Relaxed structures: P42/mnm CoGa3(100) on P63/mmc Ta4AlC3(0001)

3 cells of CoGa3(100) on 14 of Ta4AlC3(0001), with [010] along [11-20]; the film is strained by +4.5% and −3.9% in the plane and +0.1% along its normal. The learned potential PET-MAD placed the film on the substrate, for up to three pairs of terminations. DFT then relaxed up to 6 Å on each side of the interface, with the rest of the substrate held and the rest of the film rigid, and the same atoms of each slab alone.

The strained slab of P42/mnm CoGa3(100) alone (24 Co and 72 Ga atoms), relaxed in r2SCAN+rVV10:
96
Lattice="-6.2369 0 0 1.5592 -18.9046 0 0 0 25.6" pbc="T T F"
Ga -0.911 -9.552 6.642
Ga -0.591 -13.904 6.687
Ga -0.605 -0.291 6.935
Ga -1.895 -11.804 7.018
Ga -2.408 -2.546 7.393
Ga -0.246 -17.104 7.643
Ga -3.924 -13.289 8.031
Ga -4.388 -6.855 8.044
Ga -3.652 -16.361 8.084
Co 0.752 -14.934 8.199
Ga -4.156 -9.938 8.209
Co 0.28 -8.463 8.21
Ga -4.591 -3.675 8.17
Co -0.25 -2.185 8.231
Ga -4.514 -0.863 8.175
Ga -1.409 -6.87 8.784
Co -2.22 -17.79 9.216
Ga -1.282 -4.046 9.185
Ga -0.8 -13.244 9.321
Co -2.849 -11.61 9.277
Ga -0.935 -10.145 9.304
Co -3.268 -5.351 9.341
Ga -1.873 -0.602 9.306
Ga -0.701 -15.915 9.798
Ga -4.479 -18.03 10.08
Ga -4.541 -14.813 10.315
Ga -4.959 -11.719 10.263
Ga -5.421 -5.463 10.294
Ga -5.255 -8.409 10.366
Ga -5.742 -2.241 10.369
Co -0.314 -17.987 11.239
Ga -2.629 -13.172 11.204
Co -0.829 -11.659 11.231
Ga -2.871 -10.153 11.217
Ga -3.049 -6.912 11.156
Co -1.327 -5.329 11.227
Ga -3.314 -3.8 11.181
Ga -3.725 -0.514 11.169
Ga -2.515 -16.581 11.349
Ga 0.741 -16.315 12.427
Ga 0.551 -13.223 12.431
Ga 0.241 -10.014 12.448
Co -4.14 -8.533 12.416
Ga 0.028 -6.909 12.442
Co -4.665 -2.229 12.419
Ga -0.463 -0.575 12.44
Co -3.667 -14.825 12.465
Ga -0.273 -3.719 12.481
Ga -1.237 -17.943 13.378
Ga -1.5 -14.788 13.374
Ga -1.756 -11.642 13.378
Ga -2.02 -8.487 13.374
Ga -2.276 -5.34 13.378
Ga -2.539 -2.185 13.374
Ga -3.531 -16.332 14.329
Co 0.635 -14.741 14.294
Ga -3.736 -13.268 14.292
Ga -4.05 -10.031 14.329
Co 0.115 -8.439 14.294
Ga -4.255 -6.966 14.292
Ga -4.57 -3.729 14.329
Co -0.405 -2.138 14.294
Ga -4.775 -0.665 14.292
Co -2.179 -17.913 15.512
Ga -0.724 -13.174 15.509
Co -2.699 -11.611 15.512
Ga -1.244 -6.872 15.509
Co -3.218 -5.31 15.512
Ga -1.764 -0.571 15.509
Ga -0.432 -16.373 15.567
Ga -0.951 -10.071 15.567
Ga -1.471 -3.77 15.567
Ga -4.545 -14.79 16.366
Ga -5.065 -8.489 16.366
Ga -5.584 -2.187 16.366
Ga -4.276 -17.849 16.483
Ga -4.795 -11.548 16.483
Ga -5.315 -5.246 16.483
Co -0.225 -17.985 17.348
Co -0.745 -11.684 17.348
Co -1.264 -5.382 17.348
Ga -2.177 -16.425 17.812
Ga -2.505 -13.13 17.756
Ga -2.697 -10.124 17.812
Ga -3.024 -6.829 17.756
Ga -3.216 -3.822 17.812
Ga -3.544 -0.527 17.756
Co -3.881 -14.822 18.455
Ga 0.589 -13.278 18.492
Co -4.401 -8.52 18.455
Ga 0.069 -6.976 18.492
Co -4.921 -2.219 18.455
Ga -0.45 -0.674 18.492
Ga 0.757 -16.407 18.665
Ga 0.237 -10.106 18.665
Ga -0.283 -3.805 18.665
